Relaxed structures from a DFT study of randomly placed Mo atoms on Al sites in Mo3Al (Pm-3n); 3.1 per 100 lattice sites, or 12% of the Al sites

They can include metastable forms, forms that only their symmetry keeps from distorting, and reference structures, such as a clean host or a free molecule. Many lattices were held, and may come from another functional. Learned potentials proposed many of the starting structures, and made any amorphous part.

A periodic cell (42 Al and 150 Mo atoms), relaxed in PBEsol with the lattice free:
192
Lattice="-0.0011 -9.8446 -9.8437 -0.001 -9.8441 9.8431 -14.746 -0.0017 -0.0001" pbc="T T T"
Al -0.001 -9.842 -9.842
Al -2.441 -12.288 -7.383
Mo -11.058 -9.851 -7.383
Mo -8.599 -9.853 -7.384
Mo -6.155 -9.851 -7.387
Mo -13.522 -9.846 -7.387
Mo -3.69 -9.848 -7.387
Mo -1.221 -9.843 -7.389
Al -12.301 -7.39 -7.388
Mo -7.374 -7.386 -7.385
Al -2.444 -7.392 -7.389
Mo -9.851 -12.313 -6.153
Mo -4.902 -12.305 -6.154
Mo -9.848 -7.387 -6.154
Mo -4.897 -7.39 -6.155
Mo -14.741 -12.306 -6.15
Mo -14.744 -7.396 -6.146
Al -14.743 -14.763 -4.916
Al -4.917 -14.766 -4.916
Mo -12.291 -13.538 -4.917
Mo -7.377 -13.542 -4.913
Mo -2.454 -13.536 -4.928
Mo -12.293 -11.079 -4.918
Mo -7.379 -11.079 -4.928
Mo -2.45 -11.076 -4.922
Al -14.745 -9.862 -4.922
Al -9.843 -9.847 -4.915
Al -4.905 -9.846 -4.931
Mo -12.303 -8.621 -4.917
Mo -7.377 -8.615 -4.922
Mo -2.439 -8.619 -4.922
Mo -12.284 -6.153 -4.919
Mo -7.375 -6.159 -4.921
Mo -2.462 -6.149 -4.921
Al -9.825 -4.923 -4.915
Al -4.925 -4.924 -4.916
Mo -0.002 -4.924 -4.925
Mo -14.745 -12.307 -3.688
Mo -9.826 -12.308 -3.693
Mo -4.925 -12.298 -3.697
Mo -14.743 -7.398 -3.695
Mo -9.823 -7.391 -3.687
Mo -4.925 -7.4 -3.694
Mo -13.517 -14.767 -2.463
Mo -11.059 -14.77 -2.463
Mo -8.606 -14.774 -2.467
Mo -6.143 -14.773 -2.467
Mo -3.691 -14.766 -2.465
Mo -1.232 -14.762 -2.462
Al -12.284 -12.309 -2.463
Al -7.378 -12.309 -2.464
Al -2.458 -12.312 -2.468
Mo -3.688 -9.851 -2.473
Mo -1.231 -9.853 -2.45
Mo -13.512 -9.85 -2.46
Mo -11.065 -9.846 -2.462
Mo -6.14 -9.842 -2.467
Al -12.285 -7.388 -2.457
Al -7.376 -7.379 -2.451
Al -2.46 -7.385 -2.474
Mo -11.059 -4.924 -2.468
Mo -8.601 -4.926 -2.457
Mo -6.146 -4.923 -2.462
Mo -3.689 -4.915 -2.475
Mo -1.227 -4.917 -2.451
Al -12.279 -2.458 -2.457
Al -2.466 -2.455 -2.455
Al -2.46 -17.227 -2.446
Mo -8.605 -9.841 -2.449
Mo -13.521 -4.922 -2.45
Mo -9.826 -17.23 -1.234
Mo -4.924 -17.231 -1.231
Mo -0.001 -17.227 -1.233
Mo -14.743 -12.316 -1.239
Mo -9.827 -12.313 -1.23
Mo -4.922 -12.318 -1.226
Mo -9.833 -7.379 -1.232
Mo -4.911 -7.373 -1.226
Mo -0.006 -7.366 -1.231
Mo -9.823 -2.46 -1.229
Mo -4.927 -2.458 -1.23
Mo 0 -2.466 -1.23
Mo -12.294 -18.461 -0.007
Mo -7.377 -18.456 -0.001
Mo -2.454 -18.461 -0.005
Mo -12.289 -15.999 -0.008
Mo -7.375 -16.005 -0.004
Mo -2.461 -16.001 -0.004
Al -9.838 -14.768 -0.006
Al -4.91 -14.782 -0.002
Al -0.004 -14.769 -0.015
Mo -12.287 -13.541 -0.009
Mo -7.369 -13.539 0.001
Mo -2.466 -13.542 -0.006
Mo -12.291 -11.078 -0.005
Mo -7.391 -11.071 -0.008
Mo -2.444 -11.073 -0.003
Al -14.728 -9.849 -0.004
Al -9.852 -9.843 -0.002
Mo -4.915 -9.846 0.001
Mo -12.289 -8.613 -0.004
Mo -7.389 -8.622 0.003
Mo -2.439 -8.613 -0.012
Mo -12.285 -6.15 -0.002
Mo -2.464 -6.153 -0.004
Mo -7.37 -6.148 0.007
Al -14.744 -4.917 0.012
Al -9.834 -4.926 -0.004
Al -4.915 -4.908 -0.007
Mo -12.287 -3.692 -0.002
Mo -7.376 -3.691 -0.007
Mo -2.46 -3.685 0.006
Mo -12.292 -1.231 -0.004
Mo -7.376 -1.234 -0.001
Mo -2.453 -1.226 -0.002
Mo -14.746 -17.221 1.224
Mo -9.853 -17.229 1.23
Mo -4.898 -17.23 1.231
Mo -14.739 -12.325 1.226
Mo -9.85 -12.308 1.232
Mo -4.907 -12.317 1.225
Mo -14.732 -7.379 1.237
Mo -9.845 -7.38 1.227
Mo -4.921 -7.374 1.224
Mo -14.742 -2.46 1.231
Mo -9.851 -2.464 1.229
Mo -4.901 -2.461 1.23
Mo -13.527 -14.771 2.45
Mo -11.058 -14.764 2.47
Mo -8.596 -14.766 2.458
Mo -6.157 -14.772 2.461
Mo -3.693 -14.771 2.476
Mo -1.22 -14.773 2.451
Al -12.301 -12.302 2.456
Mo -7.374 -12.282 2.462
Al -2.446 -12.321 2.458
Mo -3.685 -9.86 2.474
Mo -13.518 -9.833 2.458
Mo -11.066 -9.85 2.461
Mo -8.613 -9.837 2.455
Mo -6.136 -9.82 2.471
Mo -1.228 -9.845 2.453
Al -12.275 -7.381 2.462
Al -7.393 -7.38 2.463
Mo -2.459 -7.382 2.462
Mo -13.522 -4.934 2.465
Mo -11.059 -4.913 2.461
Mo -8.612 -4.928 2.46
Mo -6.135 -4.942 2.462
Mo -3.684 -4.899 2.467
Mo -1.228 -4.913 2.465
Al -12.305 -2.462 2.462
Mo -7.371 -2.49 2.461
Mo -14.744 -12.299 3.697
Mo -9.85 -12.299 3.692
Mo -4.913 -12.295 3.691
Mo -14.733 -7.38 3.69
Mo -9.845 -7.383 3.695
Mo -4.913 -7.389 3.694
Mo -12.286 -13.54 4.925
Mo -7.379 -13.535 4.921
Mo -2.465 -13.542 4.925
Mo -12.301 -11.072 4.926
Mo -7.382 -11.07 4.933
Mo -2.44 -11.073 4.922
Al -14.742 -9.834 4.925
Al -9.842 -9.84 4.92
Al -4.914 -9.844 4.941
Mo -12.291 -8.611 4.925
Mo -7.384 -8.618 4.918
Mo -2.45 -8.607 4.936
Mo -12.288 -6.153 4.927
Mo -7.378 -6.151 4.916
Mo -2.455 -6.156 4.932
Al -9.838 -4.928 4.922
Mo -9.835 -7.383 6.149
Mo -14.746 -12.296 6.151
Mo -9.823 -12.3 6.151
Mo -4.924 -12.3 6.154
Mo -4.908 -7.384 6.152
Mo -0.012 -7.381 6.155
Al -7.376 -12.304 7.381
Mo -13.518 -9.843 7.388
Mo -11.061 -9.842 7.382
Mo -8.609 -9.838 7.379
Mo -6.144 -9.842 7.382
Mo -3.688 -9.845 7.388
Mo -1.228 -9.846 7.391
Al -12.291 -7.382 7.381
Al -7.371 -7.385 7.368
Al -9.84 -9.845 9.836
Al -4.908 -9.844 9.839

A periodic cell (42 Al and 150 Mo atoms), relaxed in PBEsol with the lattice free:
192
Lattice="4.9191 -9.8386 4.9189 14.7603 4.9192 -0.0034 -0.0035 4.9195 14.7602" pbc="T T T"
Mo 9.849 2.457 1.229
Mo 14.762 2.453 1.227
Al 2.442 -2.476 2.473
Mo 7.375 -2.457 2.46
Mo 1.227 -0.01 2.46
Mo 3.689 -0.024 2.467
Mo 6.147 0.021 2.463
Mo 8.608 0.011 2.456
Mo 11.076 -0.005 2.454
Mo 13.533 -0.002 2.461
Mo 15.98 -0.007 2.455
Al 7.4 2.474 2.461
Al 12.304 2.46 2.457
Mo 13.533 4.925 2.451
Mo 4.909 -2.453 3.691
Mo 14.76 -2.455 3.683
Mo 9.855 -2.447 3.688
Mo 4.927 2.464 3.687
Mo 9.847 2.468 3.685
Mo 14.754 2.452 3.694
Mo 7.384 -8.614 4.898
Mo 7.369 -6.149 4.895
Mo 12.318 -6.143 4.912
Al 4.896 -4.92 4.906
Mo 9.84 -4.917 4.92
Al 14.773 -4.92 4.918
Al 19.67 -4.92 4.914
Mo 2.448 -3.696 4.922
Mo 7.371 -3.691 4.937
Mo 12.316 -3.692 4.919
Mo 17.215 -3.694 4.911
Mo 2.451 -1.234 4.918
Mo 7.384 -1.224 4.925
Mo 12.295 -1.227 4.921
Mo 17.208 -1.234 4.912
Al 4.918 0.002 4.93
Al 9.846 0.022 4.919
Al 14.756 -0.001 4.921
Mo 2.452 1.228 4.93
Mo 7.386 1.237 4.915
Mo 12.299 1.234 4.916
Mo 7.383 3.694 4.921
Mo 12.304 3.687 4.916
Al 14.753 4.9 4.921
Mo 9.85 -7.385 6.146
Mo 4.921 -2.465 6.149
Mo 9.839 -2.45 6.145
Mo 14.76 -2.454 6.148
Mo 4.913 2.458 6.149
Mo 9.842 2.473 6.147
Mo 4.905 -7.377 6.152
Mo 14.753 2.455 6.154
Mo 7.377 -7.383 7.371
Mo 3.687 -4.927 7.375
Mo 6.146 -4.908 7.368
Mo 8.608 -4.913 7.402
Mo 11.067 -4.921 7.383
Mo 13.537 -4.918 7.365
Mo 15.993 -4.916 7.374
Al 2.454 -2.461 7.376
Al 12.301 -2.458 7.38
Al 17.201 -2.463 7.372
Al 7.379 -2.439 7.392
Mo 1.231 -0.011 7.388
Mo 3.69 -0.006 7.376
Mo 6.148 0.009 7.379
Mo 8.607 0.009 7.378
Mo 11.067 0.004 7.378
Mo 13.518 0.001 7.379
Mo 15.978 -0.003 7.384
Al 2.462 2.459 7.384
Al 7.372 2.461 7.373
Al 12.301 2.456 7.373
Mo 8.616 4.922 7.369
Mo 11.067 4.917 7.365
Mo 13.531 4.914 7.39
Mo 4.901 -7.392 8.61
Mo 9.844 -2.459 8.61
Mo 14.755 -2.462 8.602
Mo 4.912 -2.446 8.617
Mo 4.906 2.457 8.607
Mo 9.843 2.455 8.609
Mo 14.757 2.454 8.608
Mo 14.77 7.393 8.609
Mo 4.917 -4.921 9.838
Al 14.76 -4.917 9.818
Mo 7.381 -3.69 9.839
Mo 12.301 -3.689 9.838
Mo 17.228 -3.691 9.837
Mo 7.372 -1.227 9.84
Mo 12.296 -1.232 9.837
Mo 17.203 -1.229 9.84
Al 4.924 0.01 9.836
Al 9.838 -0.014 9.838
Al 14.739 -0.004 9.836
Mo 2.46 1.233 9.829
Mo 7.39 1.231 9.833
Mo 12.285 1.227 9.836
Mo 17.205 1.221 9.839
Mo 2.455 3.686 9.831
Mo 7.376 3.698 9.833
Mo 12.307 3.695 9.837
Mo 9.839 4.92 9.839
Al 14.77 4.916 9.834
Mo 12.302 6.143 9.836
Mo 7.385 -6.153 9.854
Al 9.854 -4.914 9.855
Mo 2.469 -1.234 9.852
Mo 4.924 -7.391 11.065
Mo 4.916 -2.456 11.065
Mo 9.841 -2.458 11.075
Mo 14.753 -2.476 11.068
Mo 9.839 2.449 11.059
Mo 4.927 2.454 11.07
Mo 14.753 2.457 11.068
Mo 14.751 7.379 11.077
Mo 6.136 -4.912 12.308
Mo 8.607 -4.91 12.293
Mo 11.069 -4.916 12.307
Al 7.381 -2.453 12.306
Al 12.294 -2.456 12.291
Al 17.22 -2.461 12.297
Mo 3.687 -0.01 12.301
Mo 6.148 0.008 12.3
Mo 8.612 -0.004 12.298
Mo 11.07 -0.003 12.301
Mo 13.522 0 12.288
Mo 15.984 0 12.28
Mo 18.448 -0.002 12.308
Al 17.214 2.448 12.3
Mo 2.46 2.46 12.306
Al 7.39 2.455 12.286
Al 12.298 2.459 12.298
Mo 3.688 4.918 12.294
Mo 6.147 4.912 12.28
Mo 8.614 4.918 12.304
Mo 11.06 4.92 12.304
Mo 13.529 4.93 12.289
Mo 15.996 4.908 12.294
Al 12.288 7.383 12.302
Mo 4.918 -2.472 13.533
Mo 9.838 -2.451 13.525
Mo 14.754 -2.448 13.529
Mo 4.938 2.458 13.528
Mo 9.831 2.471 13.524
Mo 14.754 2.459 13.524
Mo 9.843 7.369 13.526
Mo 14.748 7.376 13.525
Al 9.826 -4.915 14.749
Al 9.844 0.002 14.739
Mo 12.306 1.235 14.748
Mo 17.215 3.684 14.747
Al 4.909 -4.92 14.77
Mo 7.38 -3.687 14.769
Mo 12.288 -3.69 14.751
Mo 7.371 -1.226 14.765
Mo 12.313 -1.227 14.753
Mo 17.199 -1.229 14.757
Al 4.915 -0.013 14.761
Al 14.757 0.013 14.756
Mo 2.452 1.225 14.768
Mo 7.378 1.237 14.751
Mo 17.211 1.227 14.757
Mo 2.453 3.685 14.776
Mo 7.381 3.688 14.751
Mo 12.305 3.692 14.757
Al 4.922 4.91 14.755
Al 9.844 4.922 14.769
Al 14.754 4.912 14.758
Mo 7.369 6.148 14.767
Mo 12.303 6.147 14.762
Mo 12.295 8.608 14.762
Mo 4.905 -2.466 15.984
Mo 14.757 -2.45 15.982
Mo 9.844 -2.446 15.98
Mo 4.899 2.453 15.99
Mo 9.852 2.453 15.995
Mo 14.76 2.461 15.984
Mo 6.144 -4.917 17.218
Al 7.372 -2.46 17.202
Al 12.298 -2.459 17.218
Mo 3.682 -0.001 17.22
Mo 6.144 0.003 17.218
Mo 8.616 -0.004 17.203
Mo 11.068 0.012 17.205
Mo 13.53 0.007 17.23
Mo 15.988 0.001 17.223
Mo 18.444 -0.012 17.216
Al 12.316 2.465 17.215
Al 17.216 2.461 17.214
Mo 4.91 -2.465 18.447
Mo 9.837 -2.465 18.452

A periodic cell (42 Al and 150 Mo atoms), relaxed in PBEsol with the lattice free:
192
Lattice="0.0005 -9.8391 -9.8384 0.0014 -9.8421 9.8415 -14.7591 -4.9189 0.0001" pbc="T T T"
Mo -9.851 -12.304 -8.605
Mo -4.916 -12.294 -8.609
Mo -13.521 -14.763 -7.39
Mo -11.062 -14.767 -7.368
Mo -8.605 -14.764 -7.379
Al -12.294 -12.291 -7.367
Al -7.384 -12.318 -7.381
Al -2.459 -12.304 -7.388
Mo -6.155 -9.854 -7.392
Mo -3.697 -9.836 -7.382
Mo -1.224 -9.842 -7.386
Mo -14.753 -17.234 -6.148
Mo -14.751 -12.289 -6.146
Mo -9.842 -12.303 -6.146
Mo -4.92 -12.318 -6.144
Mo -12.302 -18.451 -4.912
Mo -12.276 -15.988 -4.923
Mo -7.374 -15.996 -4.921
Mo -14.735 -14.761 -4.94
Al -9.818 -14.761 -4.916
Al -4.92 -14.775 -4.922
Mo -12.279 -13.531 -4.919
Mo -7.371 -13.535 -4.919
Mo -2.463 -13.532 -4.92
Mo -12.307 -11.064 -4.916
Mo -7.393 -11.07 -4.924
Mo -2.463 -11.056 -4.927
Al -9.859 -9.842 -4.913
Mo -4.938 -9.842 -4.913
Mo -7.4 -8.604 -4.907
Mo -2.46 -8.625 -4.919
Mo -2.457 -6.151 -4.923
Mo -9.828 -17.223 -3.69
Mo -4.924 -17.221 -3.692
Mo -14.754 -12.291 -3.69
Mo -9.837 -12.298 -3.685
Mo -4.924 -12.317 -3.691
Mo 0.002 -12.305 -3.694
Mo -9.827 -7.374 -3.686
Mo -4.93 -7.366 -3.688
Mo -13.523 -19.679 -2.461
Mo -11.072 -19.676 -2.462
Mo -8.61 -19.694 -2.462
Al -12.287 -17.212 -2.46
Al -7.374 -17.223 -2.474
Al -2.478 -17.225 -2.46
Mo -13.537 -14.753 -2.46
Mo -11.064 -14.758 -2.461
Mo -8.599 -14.754 -2.461
Mo -6.146 -14.759 -2.459
Mo -3.691 -14.768 -2.459
Mo -1.235 -14.783 -2.462
Al -12.29 -12.291 -2.458
Al -7.38 -12.304 -2.454
Al -2.462 -12.312 -2.471
Mo -13.529 -9.834 -2.456
Mo -11.075 -9.839 -2.454
Mo -8.613 -9.845 -2.465
Mo -1.219 -9.836 -2.473
Al -12.301 -7.391 -2.459
Al -2.466 -7.368 -2.455
Mo -1.233 -4.917 -2.455
Mo -6.152 -9.845 -2.447
Mo -3.688 -9.837 -2.448
Al -7.385 -7.374 -2.44
Mo -6.144 -4.913 -2.449
Mo -3.689 -4.918 -2.45
Mo -9.818 -17.221 -1.233
Mo -4.93 -17.223 -1.231
Mo -0.007 -17.224 -1.236
Mo -9.836 -12.295 -1.232
Mo -4.916 -12.294 -1.228
Mo -0.008 -12.298 -1.229
Mo -9.836 -7.383 -1.225
Mo -4.924 -7.381 -1.223
Mo 0.002 -7.379 -1.225
Mo -0.005 -2.461 -1.227
Mo -12.292 -23.366 0.009
Mo -12.296 -20.918 0.013
Mo -7.381 -20.913 0.014
Al -9.838 -19.682 0.004
Al -4.917 -19.686 -0.012
Mo -12.305 -18.452 -0.02
Mo -2.46 -18.453 -0.003
Mo -7.383 -18.448 -0.013
Mo -12.28 -15.984 -0.003
Mo -7.378 -15.993 -0.009
Mo -2.458 -15.995 0.006
Al -9.826 -14.754 -0.007
Al -4.919 -14.761 -0.007
Al 0.001 -14.777 0.003
Mo -12.28 -13.534 0.002
Mo -7.381 -13.53 0.005
Mo -2.455 -13.532 -0.007
Mo -12.309 -11.067 -0.001
Mo -7.388 -11.066 0
Mo -2.471 -11.073 -0.002
Al -9.841 -9.84 -0.001
Al -4.938 -9.835 0.012
Mo 0.001 -9.839 0.018
Mo -12.299 -8.608 0.001
Mo -7.386 -8.607 0.007
Mo -2.469 -8.608 0.018
Mo -12.292 -6.154 -0.011
Mo -7.382 -6.148 0.003
Mo -2.453 -6.145 0.003
Al -9.836 -4.925 0.009
Al -4.917 -4.919 0.005
Al 0.001 -4.906 0.001
Mo -7.376 -3.694 0.007
Mo -2.458 -3.686 0.001
Mo -2.463 -1.23 -0.006
Mo -14.74 -22.157 1.232
Mo -14.743 -17.232 1.232
Mo -9.844 -17.222 1.233
Mo -4.918 -17.232 1.235
Mo -14.752 -12.286 1.226
Mo -9.845 -12.291 1.226
Mo -4.929 -12.302 1.238
Mo -14.755 -7.369 1.229
Mo -9.839 -7.379 1.231
Mo -4.927 -7.373 1.234
Al -12.292 -12.3 2.45
Mo -13.53 -19.665 2.464
Mo -11.069 -19.669 2.464
Mo -8.608 -19.691 2.472
Al -12.295 -17.221 2.466
Mo -7.378 -17.218 2.464
Al -2.443 -17.229 2.454
Mo -13.53 -14.766 2.473
Mo -11.06 -14.776 2.452
Mo -3.688 -14.775 2.462
Mo -1.226 -14.769 2.468
Mo -8.606 -14.747 2.458
Mo -6.152 -14.737 2.457
Al -7.396 -12.283 2.462
Mo -2.459 -12.303 2.465
Mo -13.528 -9.834 2.457
Mo -11.073 -9.832 2.457
Mo -8.62 -9.837 2.462
Mo -6.157 -9.845 2.464
Mo -3.689 -9.828 2.46
Mo -1.23 -9.827 2.478
Al -12.293 -7.382 2.454
Al -7.379 -7.384 2.462
Al -2.459 -7.364 2.466
Mo -6.148 -4.924 2.456
Mo -3.687 -4.922 2.456
Mo -1.228 -4.918 2.457
Mo -14.751 -17.211 3.69
Mo -9.847 -17.215 3.69
Mo -4.915 -17.21 3.694
Mo -14.743 -12.308 3.69
Mo -9.852 -12.297 3.69
Mo -4.928 -12.295 3.688
Mo -9.836 -7.389 3.69
Mo -4.925 -7.379 3.689
Al -14.756 -19.67 4.929
Mo -12.3 -18.45 4.932
Mo -12.293 -15.989 4.947
Mo -7.373 -15.988 4.934
Al -9.835 -14.759 4.921
Al -4.916 -14.745 4.931
Mo -12.295 -13.527 4.916
Mo -7.376 -13.527 4.914
Mo -2.46 -13.524 4.935
Mo -12.298 -11.079 4.91
Mo -7.38 -11.066 4.92
Mo -2.467 -11.077 4.935
Al -9.837 -9.837 4.915
Al -4.925 -9.834 4.922
Al -0.003 -9.842 4.939
Mo -7.38 -8.614 4.92
Mo -2.468 -8.61 4.908
Mo -2.462 -6.154 4.915
Al -0.008 -4.931 4.914
Mo -9.828 -12.3 6.156
Mo -4.906 -12.298 6.154
Mo -0.014 -12.302 6.158
Mo -0.012 -7.383 6.158
Mo -13.521 -14.769 7.385
Mo -11.066 -14.773 7.386
Mo -8.605 -14.745 7.388
Mo -12.299 -12.303 7.38
Al -7.36 -12.299 7.381
Al -2.46 -12.294 7.396
Mo -6.147 -9.846 7.377
Mo -3.697 -9.836 7.381
Mo -1.231 -9.828 7.382
Mo -9.826 -12.304 8.609
Mo -4.917 -12.301 8.615
Al -0.003 -9.849 9.832
